Relaxed point defects in SrBaTeSe (R3m)

Each is one defect in a periodic cell, named by the atoms that it adds and removes. Nearby atoms may have rearranged, and its site needn't be the most stable one. Unless it was free, the lattice is the bulk crystal's, which may come from another functional.

One Se vacancy (Ba12Se11Sr12Te12, charge +2), loosely relaxed in r2SCAN+rVV10:
47
Lattice="-9.3636 2.703 -7.685 -2.3409 -9.4607 -7.685 -11.7045 1.3515 7.685" pbc="T T T"
Sr -11.701 -6.75 -15.361
Ba -11.713 -3.873 -11.418
Se -7.054 -6.775 -9.376
Se -14.045 -2.735 -9.404
Se -9.398 -2.715 -9.377
Sr -18.757 -5.386 -7.697
Sr -11.703 -1.349 -7.689
Sr -14.285 -5.27 -7.57
Sr -9.132 -5.267 -7.546
Te -9.415 -8.086 -5.861
Te -11.715 -4.104 -5.861
Te -14.111 -0.031 -5.806
Te -4.663 -8.107 -5.72
Te -21.097 -4.066 -5.699
Te -16.488 -4.012 -5.699
Te -6.914 -3.987 -5.709
Te -9.359 0.022 -5.72
Ba -11.854 1.271 -3.759
Ba -6.877 1.26 -3.731
Ba -16.343 -6.758 -3.609
Ba -11.712 -6.757 -3.643
Ba -7.044 -6.75 -3.64
Ba -14.058 -2.724 -3.62
Ba -9.372 -2.717 -3.641
Ba -4.644 -2.677 -3.564
Ba -16.414 1.36 -3.619
Ba -18.753 -2.714 -3.535
Se -14.034 -5.403 -1.71
Se -9.388 -5.415 -1.728
Se -16.37 -1.337 -1.717
Se -11.671 -1.328 -1.746
Se -7.054 -1.328 -1.719
Se -2.323 -1.335 -1.696
Se -18.724 2.718 -1.709
Se -14.013 2.728 -1.746
Sr -14.011 0.025 -0.06
Sr -11.708 -4.082 -0.011
Sr -7.074 -4.078 -0.035
Sr -16.351 -4.041 -0.013
Sr -18.704 0.031 -0.012
Sr -4.683 0.009 -0.003
Sr -9.368 -0.266 0.113
Te -11.653 1.384 1.821
Te -14.023 -2.632 1.895
Te -16.321 1.344 1.894
Te -9.383 -2.799 1.988
Ba -11.691 -1.306 4.079

One Se vacancy (Ba12Se11Sr12Te12, charge +1, atomic moments summing to 0.2 μB), relaxed in r2SCAN+rVV10:
47
Lattice="-9.3636 2.703 -7.685 -2.3409 -9.4607 -7.685 -11.7045 1.3515 7.685" pbc="T T T"
Ba -11.711 -3.995 -11.338
Se -7.031 -6.764 -9.387
Se -14.05 -2.713 -9.403
Se -9.376 -2.7 -9.389
Sr -18.748 -5.393 -7.694
Sr -11.703 -1.343 -7.692
Sr -14.165 -5.334 -7.641
Sr -9.243 -5.331 -7.63
Te -9.393 -8.092 -5.817
Te -4.676 -8.106 -5.752
Te -11.707 -4.077 -5.817
Te -14.067 -0.005 -5.775
Te -21.079 -4.054 -5.736
Te -16.428 -4.04 -5.741
Te -6.975 -4.022 -5.746
Te -9.363 0.011 -5.748
Ba -11.755 1.329 -3.667
Ba -6.981 1.325 -3.652
Ba -16.365 -6.759 -3.614
Ba -11.71 -6.755 -3.631
Ba -7.037 -6.751 -3.634
Ba -18.738 -2.705 -3.583
Ba -14.052 -2.711 -3.622
Ba -9.369 -2.711 -3.633
Ba -4.664 -2.687 -3.594
Ba -16.401 1.358 -3.621
Se -14.041 -5.4 -1.715
Se -9.375 -5.407 -1.721
Se -16.379 -1.342 -1.717
Se -11.69 -1.344 -1.728
Se -7.037 -1.343 -1.718
Se -2.331 -1.341 -1.707
Se -18.725 2.712 -1.715
Se -14.037 2.721 -1.73
Sr -14.041 -8.101 0
Sr -11.709 -4.071 -0.01
Sr -7.044 -4.061 -0.019
Sr -16.363 -4.044 -0.008
Sr -9.365 -0.134 0.043
Sr -18.712 0.023 -0.008
Sr -14.037 0.012 -0.028
Sr -4.679 0.005 -0.006
Te -14.03 -2.678 1.918
Te -9.377 -2.74 1.946
Te -16.366 1.361 1.919
Te -11.68 1.367 1.866
Ba -11.7 -1.325 4.073

One Te vacancy (Ba12Se12Sr12Te11, charge +2), relaxed in r2SCAN+rVV10:
47
Lattice="-9.3636 2.703 -7.685 -2.3409 -9.4607 -7.685 -11.7045 1.3515 7.685" pbc="T T T"
Ba -11.805 -4.004 -11.168
Se -7.038 -6.756 -9.418
Se -11.689 -6.749 -9.416
Se -14.07 -2.701 -9.377
Se -9.369 -2.718 -9.418
Sr -18.582 -5.494 -7.832
Sr -14.06 -5.419 -7.663
Sr -9.37 -5.41 -7.678
Sr -4.664 -5.415 -7.672
Sr -16.408 -1.365 -7.675
Sr -11.709 -1.339 -7.663
Sr -7.019 -1.331 -7.672
Te -9.364 -8.124 -5.768
Te -4.589 -8.1 -5.768
Te -16.494 -4.065 -5.751
Te -7.025 -4.056 -5.786
Te -11.715 -4.047 -5.768
Te -14.055 -0.008 -5.762
Te -9.309 0.077 -5.771
Ba -7.026 -6.747 -3.654
Ba -14.065 -2.711 -3.651
Ba -9.354 -2.712 -3.655
Ba -4.7 -2.715 -3.65
Ba -11.711 -6.762 -3.631
Ba -16.387 -6.749 -3.624
Ba -16.401 1.339 -3.649
Ba -11.691 1.36 -3.644
Ba -18.634 -2.649 -3.469
Ba -7.03 1.239 -3.482
Se -11.709 -1.322 -1.753
Se -14.021 2.685 -1.753
Se -14.004 -5.427 -1.655
Se -9.406 -5.431 -1.67
Se -7.032 -1.375 -1.692
Se -2.384 -1.377 -1.749
Se -16.366 -1.341 -1.686
Se -18.727 2.748 -1.655
Sr -0.154 -0.088 -0.152
Sr -11.707 -3.885 -0.145
Sr -14.041 0.004 0.013
Sr -9.381 -0.007 0.021
Sr -4.673 -0.011 0.025
Te -13.999 -2.772 1.928
Te -9.425 -2.79 1.934
Te -11.714 1.344 1.93
Te -16.423 1.427 1.932
Ba -11.698 -1.358 4.06

One Te vacancy (Ba12Se12Sr12Te11, charge +1, atomic moments summing to 0.2 μB), relaxed in r2SCAN+rVV10:
47
Lattice="-9.3636 2.703 -7.685 -2.3409 -9.4607 -7.685 -11.7045 1.3515 7.685" pbc="T T T"
Ba -11.7 -4.055 -11.275
Se -11.705 -6.759 -9.405
Se -7.028 -6.757 -9.401
Se -14.036 -2.716 -9.41
Se -9.365 -2.708 -9.402
Sr -18.684 -5.438 -7.736
Sr -14.053 -5.409 -7.68
Sr -9.371 -5.411 -7.678
Sr -4.678 -5.41 -7.681
Sr -11.707 -1.347 -7.68
Sr -7.023 -1.347 -7.681
Te -9.363 -8.123 -5.764
Te -4.64 -8.109 -5.761
Te -16.44 -4.06 -5.759
Te -7.024 -4.057 -5.767
Te -11.713 -4.046 -5.765
Te -14.052 -0.005 -5.765
Te -9.34 0.038 -5.763
Ba -16.387 -6.759 -3.617
Ba -11.706 -6.758 -3.632
Ba -7.027 -6.759 -3.632
Ba -18.737 -2.71 -3.582
Ba -14.056 -2.708 -3.63
Ba -9.366 -2.706 -3.632
Ba -4.682 -2.703 -3.628
Ba -16.397 1.344 -3.629
Ba -11.714 1.345 -3.618
Ba -7.022 1.355 -3.59
Se -14.023 -5.423 -1.679
Se -9.387 -5.419 -1.684
Se -16.406 -1.364 -1.721
Se -11.712 -1.362 -1.714
Se -2.34 -1.352 -1.712
Se -7.029 -1.337 -1.725
Se -18.732 2.73 -1.679
Se -14.057 2.703 -1.714
Sr -11.71 -4.001 -0.051
Sr -0.052 -0.029 -0.05
Sr -7.025 -4.056 -0.007
Sr -14.054 -0.005 0.001
Sr -9.37 -0.006 0.005
Sr -4.68 -0.004 0.005
Te -14.026 -2.735 1.927
Te -9.395 -2.749 1.927
Te -11.711 1.347 1.92
Te -16.405 1.383 1.927
Ba -11.705 -1.352 4.068

One Ba vacancy (Ba11Se12Sr12Te12, charge -2), relaxed in r2SCAN+rVV10:
47
Lattice="-9.3636 2.703 -7.685 -2.3409 -9.4607 -7.685 -11.7045 1.3515 7.685" pbc="T T T"
Ba -11.707 -4.038 -11.303
Se -11.704 -6.761 -9.431
Se -7.009 -6.757 -9.423
Se -14.052 -2.704 -9.428
Se -9.352 -2.697 -9.423
Sr -18.781 -5.379 -7.765
Sr -14.024 -5.42 -7.666
Sr -9.388 -5.423 -7.67
Sr -11.697 -1.367 -7.685
Te -9.361 -8.113 -5.815
Te -16.401 -4.064 -5.776
Te -11.706 -4.058 -5.81
Te -7.022 -4.06 -5.758
Te -4.68 -8.118 -5.743
Te -21.064 -4.056 -5.744
Te -14.047 -0.004 -5.741
Te -9.368 0 -5.741
Ba -16.268 -6.75 -3.632
Ba -7.134 -6.767 -3.621
Ba -14.004 -2.801 -3.631
Ba -9.424 -2.801 -3.621
Ba -18.715 -2.699 -3.617
Ba -4.668 -2.7 -3.625
Ba -11.719 1.341 -3.614
Ba -7.008 1.335 -3.618
Ba -16.445 1.432 -3.631
Se -16.377 -1.35 -1.737
Se -11.707 -1.37 -1.728
Se -7.022 -1.363 -1.744
Se -2.328 -1.349 -1.717
Se -14.06 2.706 -1.727
Se -14.137 -5.358 -1.625
Se -9.265 -5.354 -1.626
Se -18.729 2.595 -1.625
Sr -13.992 -8.082 -0.06
Sr -11.705 -4.121 -0.079
Sr -16.377 -4.053 0.005
Sr -7.009 -4.05 -0.003
Sr -18.718 0.001 0.005
Sr -14.04 0 -0.011
Sr -9.361 0.019 0.019
Sr -4.688 0.008 -0.001
Te -14.014 -2.695 1.936
Te -9.375 -2.714 1.912
Te -11.708 1.346 1.865
Te -16.365 1.369 1.936
Ba -11.637 -1.258 4.053

One Sr vacancy (Ba12Se12Sr11Te12, charge -2), relaxed in r2SCAN+rVV10:
47
Lattice="-9.3636 2.703 -7.685 -2.3409 -9.4607 -7.685 -11.7045 1.3515 7.685" pbc="T T T"
Ba -11.704 -4.079 -11.362
Se -11.703 -6.761 -9.401
Se -7.023 -6.756 -9.397
Se -14.062 -2.729 -9.391
Se -9.359 -2.709 -9.398
Sr -18.775 -5.426 -7.667
Sr -14.046 -5.411 -7.688
Sr -9.373 -5.415 -7.702
Sr -16.4 -1.363 -7.68
Sr -11.671 -1.32 -7.703
Te -9.391 -8.101 -5.763
Te -11.706 -4.087 -5.764
Te -7.047 -4.072 -5.796
Te -14.032 0.003 -5.809
Te -4.71 -8.083 -5.745
Te -16.378 -4.079 -5.749
Te -21.034 -4.038 -5.726
Te -9.353 -0.046 -5.747
Ba -11.663 1.371 -3.691
Ba -7.041 1.359 -3.679
Ba -7.037 -6.776 -3.625
Ba -18.713 -2.698 -3.61
Ba -14.031 -2.663 -3.643
Ba -9.383 -2.713 -3.625
Ba -4.734 -2.735 -3.634
Ba -16.341 1.339 -3.643
Ba -16.327 -6.789 -3.496
Ba -11.755 -6.791 -3.504
Se -14.036 -5.229 -1.787
Se -2.495 -1.443 -1.795
Se -18.566 2.617 -1.786
Se -9.37 -5.413 -1.691
Se -7.051 -1.358 -1.706
Se -16.359 -1.339 -1.695
Se -11.696 -1.326 -1.707
Se -14.016 2.692 -1.706
Sr -16.335 -4.085 0.005
Sr -11.743 -4.093 0.019
Sr -14.027 0.007 0.001
Sr -9.366 -0.002 -0.003
Sr -4.635 0.009 -0.017
Sr -18.725 0.054 0.006
Te -9.376 -2.688 1.934
Te -11.699 1.353 1.946
Te -14.024 -2.672 1.952
Te -16.345 1.351 1.951
Ba -11.7 -1.29 4.187

One Sr vacancy (Ba12Se12Sr11Te12, charge -1, atomic moments summing to 0.6 μB), relaxed in r2SCAN+rVV10:
47
Lattice="-9.3636 2.703 -7.685 -2.3409 -9.4607 -7.685 -11.7045 1.3515 7.685" pbc="T T T"
Ba -11.722 -4.047 -11.313
Se -11.701 -6.76 -9.402
Se -7.025 -6.758 -9.396
Se -14.069 -2.728 -9.383
Se -9.361 -2.71 -9.398
Sr -18.746 -5.456 -7.705
Sr -14.051 -5.413 -7.685
Sr -9.374 -5.415 -7.695
Sr -16.402 -1.363 -7.68
Sr -11.687 -1.314 -7.72
Te -9.369 -8.112 -5.766
Te -4.672 -8.092 -5.765
Te -21.072 -4.063 -5.771
Te -11.706 -4.059 -5.765
Te -7.047 -4.069 -5.796
Te -14.028 0.006 -5.804
Te -9.34 -0.005 -5.768
Te -16.412 -4.075 -5.746
Ba -11.671 1.369 -3.671
Ba -7.033 -6.763 -3.619
Ba -18.702 -2.693 -3.569
Ba -14.036 -2.664 -3.643
Ba -9.371 -2.716 -3.616
Ba -4.731 -2.734 -3.638
Ba -16.346 1.335 -3.644
Ba -7.019 1.326 -3.627
Ba -16.318 -6.797 -3.492
Ba -11.756 -6.792 -3.508
Se -14.033 -5.232 -1.779
Se -2.497 -1.444 -1.792
Se -18.568 2.622 -1.777
Se -9.371 -5.414 -1.688
Se -7.053 -1.364 -1.698
Se -16.364 -1.343 -1.698
Se -11.697 -1.321 -1.717
Se -14.012 2.689 -1.716
Sr -16.336 -4.071 -0.002
Sr -11.757 -4.054 -0.021
Sr -18.711 0.046 -0.004
Sr -14.026 0.008 0.007
Sr -9.37 -0.006 0
Sr -4.636 -0.008 -0.032
Te -9.398 -2.721 1.939
Te -11.693 1.354 1.941
Te -14.019 -2.679 1.951
Te -16.347 1.358 1.951
Ba -11.702 -1.278 4.193

One interstitial Se atom (Ba12Se13Sr12Te12, charge -2), relaxed in r2SCAN+rVV10:
49
Lattice="-9.3636 2.703 -7.685 -2.3409 -9.4607 -7.685 -11.7045 1.3515 7.685" pbc="T T T"
Ba -11.672 -4.062 -11.316
Se -6.994 -6.744 -9.451
Se -9.337 -2.684 -9.452
Se -11.714 -6.764 -9.413
Se -13.661 -2.897 -9.251
Sr -18.768 -5.433 -7.693
Sr -14.009 -5.427 -7.688
Sr -9.374 -5.411 -7.73
Sr -11.64 -1.375 -7.671
Sr -16.362 -1.336 -7.527
Te -7.023 -4.055 -6.084
Te -4.633 -8.1 -5.781
Te -9.33 0.04 -5.779
Te -9.391 -8.079 -5.737
Te -16.384 -4.098 -5.743
Te -11.693 -4.094 -5.736
Te -21.06 -4.05 -5.74
Te -13.987 0.033 -5.733
Ba -16.414 -6.792 -3.624
Ba -11.772 -6.796 -3.636
Ba -7.01 -6.808 -3.637
Ba -18.715 -2.695 -3.615
Ba -14.02 -2.714 -3.636
Ba -9.4 -2.669 -3.637
Ba -4.672 -2.695 -3.607
Ba -16.382 1.381 -3.635
Ba -11.676 1.369 -3.61
Ba -7.012 1.385 -3.631
Se -7.061 -4.078 -2.621
Se -16.337 -1.323 -1.786
Se -14.108 -5.408 -1.745
Se -11.739 -1.33 -1.702
Se -2.312 -1.334 -1.678
Se -18.761 2.652 -1.744
Se -14.043 2.664 -1.701
Se -9.78 -5.645 -1.589
Se -6.999 -0.922 -1.569
Sr -16.385 -4.048 -0.053
Sr -18.72 -0.001 -0.052
Sr -14.02 -8.093 -0.017
Sr -11.751 -4.076 -0.007
Sr -14.062 -0.009 -0.019
Sr -9.363 0.041 -0.003
Sr -4.671 0.068 0.013
Te -14.065 -2.706 1.899
Te -9.401 -2.678 1.945
Te -16.397 1.34 1.9
Te -11.757 1.321 1.915
Ba -11.75 -1.357 4.062

One interstitial Se atom (Ba12Se13Sr12Te12, charge -1, atomic moments summing to 0.6 μB), relaxed in r2SCAN+rVV10:
49
Lattice="-9.3636 2.703 -7.685 -2.3409 -9.4607 -7.685 -11.7045 1.3515 7.685" pbc="T T T"
Ba -11.646 -4.046 -11.318
Se -11.674 -6.741 -9.4
Se -6.985 -6.726 -9.435
Se -9.318 -2.686 -9.435
Se -13.737 -2.802 -9.313
Sr -18.738 -5.485 -7.668
Sr -14.014 -5.401 -7.707
Sr -9.347 -5.396 -7.722
Sr -11.626 -1.343 -7.698
Sr -16.22 -1.258 -7.377
Te -7.011 -4.049 -5.969
Te -9.374 -8.099 -5.776
Te -4.58 -8.101 -5.814
Te -16.372 -4.086 -5.751
Te -11.702 -4.067 -5.777
Te -21.041 -4.04 -5.769
Te -9.308 0.089 -5.818
Te -13.894 0.086 -5.682
Ba -6.956 -6.897 -3.73
Ba -11.789 -6.805 -3.711
Ba -9.455 -2.567 -3.737
Ba -16.409 -6.799 -3.631
Ba -18.71 -2.692 -3.626
Ba -14.016 -2.708 -3.623
Ba -16.375 1.381 -3.622
Ba -11.623 1.401 -3.585
Ba -6.986 1.398 -3.635
Ba -4.856 -2.804 -3.524
Se -7.521 -4.333 -2.377
Se -14.083 -5.396 -1.756
Se -16.344 -1.327 -1.778
Se -18.739 2.667 -1.754
Se -2.345 -1.355 -1.72
Se -11.72 -1.322 -1.708
Se -14.027 2.675 -1.707
Se -9.812 -5.67 -1.607
Se -6.95 -1.032 -1.631
Sr -13.998 -8.078 -0.062
Sr -18.707 0 -0.05
Sr -16.376 -4.036 -0.05
Sr -11.776 -4.026 0.016
Sr -14.068 -0.014 -0.015
Sr -9.34 0.024 -0.024
Sr -4.634 0.065 -0.011
Te -14.106 -2.678 1.941
Te -9.383 -2.673 1.934
Te -16.395 1.283 1.941
Te -11.752 1.323 1.875
Ba -11.75 -1.351 4.055

One interstitial Te atom (Ba12Se12Sr12Te13, charge -2), relaxed in r2SCAN+rVV10:
49
Lattice="-9.3636 2.703 -7.685 -2.3409 -9.4607 -7.685 -11.7045 1.3515 7.685" pbc="T T T"
Ba -11.642 -4.06 -11.331
Se -11.701 -6.755 -9.412
Se -6.984 -6.734 -9.444
Se -9.324 -2.682 -9.446
Se -13.591 -2.901 -9.267
Sr -18.776 -5.439 -7.703
Sr -14.013 -5.42 -7.709
Sr -9.372 -5.411 -7.733
Sr -11.623 -1.365 -7.678
Sr -16.3 -1.307 -7.256
Te -7.022 -4.054 -6.064
Te -9.418 -8.102 -5.764
Te -4.589 -8.104 -5.807
Te -11.72 -4.1 -5.761
Te -9.315 0.083 -5.805
Te -16.382 -4.132 -5.72
Te -21.038 -4.035 -5.741
Te -13.916 0.075 -5.676
Ba -7.01 -6.934 -3.727
Ba -11.816 -6.82 -3.688
Ba -9.504 -2.604 -3.726
Ba -16.417 -6.803 -3.619
Ba -18.719 -2.698 -3.599
Ba -14.021 -2.722 -3.618
Ba -4.636 -2.675 -3.617
Ba -16.389 1.382 -3.617
Ba -11.638 1.392 -3.59
Ba -6.995 1.414 -3.648
Te -7.151 -4.131 -2.474
Se -14.127 -5.402 -1.757
Se -16.338 -1.324 -1.789
Se -18.766 2.633 -1.756
Se -11.744 -1.322 -1.706
Se -2.302 -1.329 -1.673
Se -14.038 2.655 -1.704
Se -9.927 -5.731 -1.607
Se -6.967 -0.856 -1.59
Sr -16.386 -4.043 -0.055
Sr -18.718 -0.004 -0.054
Sr -13.979 -8.068 -0.042
Sr -11.759 -4.08 -0.018
Sr -14.072 -0.016 -0.028
Sr -9.36 0.032 -0.027
Sr -4.655 0.078 0.007
Te -14.063 -2.705 1.891
Te -16.397 1.341 1.889
Te -11.781 1.308 1.884
Te -9.426 -2.661 1.963
Ba -11.759 -1.357 4.065

One interstitial Te atom (Ba12Se12Sr12Te13, charge -1, atomic moments summing to 0.6 μB), relaxed in r2SCAN+rVV10:
49
Lattice="-9.3636 2.703 -7.685 -2.3409 -9.4607 -7.685 -11.7045 1.3515 7.685" pbc="T T T"
Ba -11.637 -4.027 -11.305
Se -11.634 -6.72 -9.363
Se -6.975 -6.719 -9.428
Se -9.309 -2.683 -9.428
Se -13.73 -2.745 -9.31
Sr -18.745 -5.507 -7.654
Sr -14.043 -5.373 -7.733
Sr -9.331 -5.388 -7.725
Sr -11.591 -1.306 -7.708
Sr -16.045 -1.177 -7.169
Te -7.013 -4.044 -5.937
Te -9.372 -8.115 -5.816
Te -4.523 -8.095 -5.823
Te -11.725 -4.063 -5.818
Te -9.279 0.16 -5.843
Te -16.365 -4.075 -5.741
Te -21.034 -4.037 -5.722
Te -13.758 0.162 -5.591
Ba -9.507 -2.498 -3.863
Ba -11.883 -6.863 -3.839
Ba -6.937 -6.943 -3.814
Ba -16.415 -6.801 -3.647
Ba -18.709 -2.693 -3.622
Ba -13.997 -2.716 -3.6
Ba -16.369 1.405 -3.604
Ba -6.965 1.399 -3.622
Ba -4.858 -2.805 -3.518
Ba -11.544 1.451 -3.522
Te -7.784 -4.436 -2.127
Se -14.122 -5.388 -1.783
Se -16.348 -1.329 -1.791
Se -18.755 2.625 -1.782
Se -11.7 -1.326 -1.724
Se -2.324 -1.343 -1.732
Se -14.021 2.693 -1.72
Se -10.149 -5.891 -1.615
Se -6.884 -1.045 -1.629
Sr -13.94 -8.038 -0.101
Sr -16.373 -4.036 -0.057
Sr -18.707 0.004 -0.06
Sr -14.093 -0.031 -0.05
Sr -9.321 -0.021 -0.05
Sr -11.773 -4.031 0.017
Sr -4.582 0.08 -0.016
Te -11.801 1.289 1.791
Te -14.113 -2.676 1.931
Te -9.355 -2.68 1.941
Te -16.397 1.266 1.938
Ba -11.752 -1.36 4.035

One interstitial Ba atom (Ba13Se12Sr12Te12, charge +2), loosely relaxed in r2SCAN+rVV10:
49
Lattice="-9.3636 2.703 -7.685 -2.3409 -9.4607 -7.685 -11.7045 1.3515 7.685" pbc="T T T"
Ba -11.729 -4.123 -11.262
Se -11.753 -6.788 -9.379
Se -7.05 -6.821 -9.43
Se -14.051 -2.715 -9.354
Se -9.428 -2.699 -9.43
Sr -4.688 -5.843 -7.834
Sr -7.4 -1.144 -7.83
Sr -9.443 -5.456 -7.748
Sr -23.391 -5.395 -7.681
Sr -14.023 -5.363 -7.655
Sr -18.723 -5.309 -7.717
Sr -16.412 -1.369 -7.611
Sr -11.728 -1.369 -7.644
Te -9.33 -8.084 -5.761
Te -21.1 -4.074 -5.765
Te -11.663 -4.048 -5.762
Te -4.689 -8.171 -5.724
Te -7.218 -4.175 -5.733
Te -16.383 -4.074 -5.736
Te -14.051 -0.009 -5.748
Te -9.42 0.024 -5.728
Ba -18.789 -2.741 -3.67
Ba -13.994 -2.74 -3.666
Ba -16.388 1.405 -3.664
Ba -16.332 -6.768 -3.623
Ba -7.005 -6.785 -3.573
Ba -11.629 -6.719 -3.618
Ba -9.375 -2.677 -3.576
Ba -11.721 1.339 -3.619
Ba -7.095 1.361 -3.576
Ba -4.672 -2.702 -3.261
Se -16.392 -1.362 -1.973
Se -14 -5.44 -1.73
Se -9.313 -5.379 -1.721
Se -11.663 -1.36 -1.706
Se -7.031 -1.355 -1.669
Se -2.315 -1.34 -1.668
Se -14.029 2.737 -1.705
Se -18.731 2.754 -1.727
Sr -13.661 0.217 -0.097
Sr -11.616 -4.104 -0.032
Sr -9.311 -0.007 0.03
Sr -4.704 -0.017 0.042
Ba -16.389 -1.358 0.963
Te -9.379 -2.695 1.949
Te -13.856 -2.825 1.971
Te -11.612 1.401 1.964
Te -16.402 1.572 1.973
Ba -11.683 -1.303 4.064

One interstitial Sr atom (Ba12Se12Sr13Te12, charge +2), loosely relaxed in r2SCAN+rVV10:
49
Lattice="-9.3636 2.703 -7.685 -2.3409 -9.4607 -7.685 -11.7045 1.3515 7.685" pbc="T T T"
Ba -11.728 -4.106 -11.277
Se -11.734 -6.778 -9.387
Se -7.05 -6.825 -9.435
Se -14.051 -2.716 -9.352
Se -9.432 -2.696 -9.434
Sr -4.688 -5.821 -7.834
Sr -7.382 -1.155 -7.832
Sr -23.388 -5.394 -7.678
Sr -14.019 -5.366 -7.656
Sr -9.425 -5.445 -7.736
Sr -18.723 -5.33 -7.712
Sr -16.415 -1.37 -7.609
Sr -11.729 -1.367 -7.638
Te -9.333 -8.086 -5.755
Te -21.081 -4.065 -5.757
Te -7.131 -4.124 -5.77
Te -11.663 -4.047 -5.753
Te -4.686 -8.169 -5.726
Te -16.387 -4.075 -5.73
Te -14.059 -0.011 -5.737
Te -9.415 0.024 -5.731
Ba -16.351 -6.785 -3.637
Ba -7.005 -6.768 -3.59
Ba -11.639 -6.724 -3.62
Ba -18.771 -2.73 -3.644
Ba -14.006 -2.732 -3.644
Ba -9.359 -2.686 -3.593
Ba -11.716 1.341 -3.619
Ba -16.389 1.393 -3.642
Ba -7.078 1.353 -3.592
Ba -4.676 -2.704 -3.269
Se -16.384 -1.358 -1.832
Se -14.009 -5.447 -1.739
Se -9.319 -5.383 -1.717
Se -11.651 -1.364 -1.715
Se -7.034 -1.354 -1.667
Se -2.317 -1.342 -1.666
Se -14.026 2.75 -1.714
Se -18.742 2.75 -1.736
Sr -13.679 0.207 -0.117
Sr -11.635 -4.095 -0.028
Sr -9.313 -0.003 0.028
Sr -4.704 -0.018 0.046
Sr -16.385 -1.355 0.986
Te -13.942 -2.783 1.93
Te -16.402 1.477 1.932
Te -9.384 -2.699 1.955
Te -11.621 1.395 1.957
Ba -11.709 -1.311 4.049

Se in place of one Ba atom (Ba11Se13Sr12Te12, charge +2), relaxed in r2SCAN+rVV10:
48
Lattice="-9.3636 2.703 -7.685 -2.3409 -9.4607 -7.685 -11.7045 1.3515 7.685" pbc="T T T"
Ba -11.717 -4.062 -11.339
Se -7.064 -6.794 -9.357
Se -9.409 -2.725 -9.356
Se -11.697 -6.756 -9.337
Se -13.989 -2.694 -9.344
Sr -18.779 -5.376 -7.755
Sr -14.091 -5.381 -7.753
Sr -9.308 -5.376 -7.766
Sr -11.704 -1.222 -7.77
Sr -4.68 -5.418 -7.663
Sr -16.394 -1.359 -7.675
Sr -7.027 -1.343 -7.666
Te -4.753 -8.117 -5.757
Te -21.084 -4.067 -5.759
Te -16.373 -4.064 -5.776
Te -9.4 -0.058 -5.764
Te -7.061 -4.072 -5.746
Te -14.049 -0.01 -5.747
Te -9.649 -7.923 -5.51
Te -11.68 -4.423 -5.492
Se -11.657 -6.759 -4.243
Ba -4.678 -2.702 -3.672
Ba -7.034 1.34 -3.654
Ba -16.389 -6.689 -3.562
Ba -18.747 -2.717 -3.649
Ba -16.43 1.322 -3.553
Ba -11.695 1.352 -3.623
Ba -6.998 -6.715 -3.524
Ba -14.091 -2.734 -3.55
Ba -9.315 -2.703 -3.524
Se -9.375 -5.414 -1.769
Se -2.326 -1.345 -1.759
Se -14.069 -5.397 -1.725
Se -16.43 -1.377 -1.713
Se -11.725 -1.317 -1.679
Se -6.983 -1.315 -1.663
Se -18.728 2.694 -1.741
Se -14.02 2.664 -1.678
Sr -13.997 -8.077 -0.072
Sr -11.707 -4.119 -0.068
Sr -14.159 -0.069 -0.09
Sr -9.362 -0.062 -0.074
Sr -4.569 -0.072 -0.082
Te -13.989 -2.656 1.917
Te -9.364 -2.693 1.908
Te -16.311 1.378 1.916
Te -11.358 1.543 2.2
Ba -11.647 -1.397 4.122

Se in place of one Ba atom (Ba11Se13Sr12Te12, charge -2), loosely relaxed in r2SCAN+rVV10:
48
Lattice="-9.3636 2.703 -7.685 -2.3409 -9.4607 -7.685 -11.7045 1.3515 7.685" pbc="T T T"
Ba -11.674 -4.052 -11.328
Se -11.668 -6.766 -9.453
Se -6.958 -6.748 -9.462
Se -14.002 -2.725 -9.428
Se -9.342 -2.712 -9.414
Sr -18.751 -5.406 -7.756
Sr -14.035 -5.457 -7.691
Sr -9.33 -5.456 -7.719
Sr -11.684 -1.359 -7.708
Sr -7.003 -1.36 -7.653
Sr -16.321 -1.34 -7.702
Sr -9.296 2.56 -7.658
Sr -4.764 -5.343 -7.629
Te -11.68 -4.095 -5.884
Te -9.326 -8.114 -5.846
Te -4.656 -8.116 -5.757
Te -21.039 -4.08 -5.765
Te -16.377 -4.048 -5.787
Te -14.009 0.066 -5.796
Te -7.056 -4.05 -5.716
Te -9.364 -0.1 -5.68
Ba -16.07 -6.712 -3.664
Ba -18.718 -2.701 -3.653
Ba -14.083 -2.596 -3.651
Ba -16.462 1.452 -3.66
Ba -7.096 -6.786 -3.629
Ba -9.508 -2.903 -3.566
Ba -4.639 -2.706 -3.635
Ba -6.97 1.315 -3.635
Ba -11.687 1.354 -3.61
Se -12.696 -5.278 -3.387
Se -7.006 -1.38 -1.776
Se -14.057 2.683 -1.75
Se -2.285 -1.371 -1.74
Se -16.422 -1.33 -1.714
Se -11.706 -1.328 -1.733
Se -9.148 -5.414 -1.592
Se -18.721 2.562 -1.616
Se -14.231 -5.501 -1.308
Sr -11.676 -4.17 -0.204
Sr -4.642 0.033 -0.062
Sr -14.034 -0.012 -0.018
Sr -9.324 -0.001 -0.024
Te -11.675 1.274 1.793
Te -13.995 -2.725 1.901
Te -9.362 -2.733 1.869
Te -16.305 1.37 1.96
Ba -11.617 -1.287 4.022
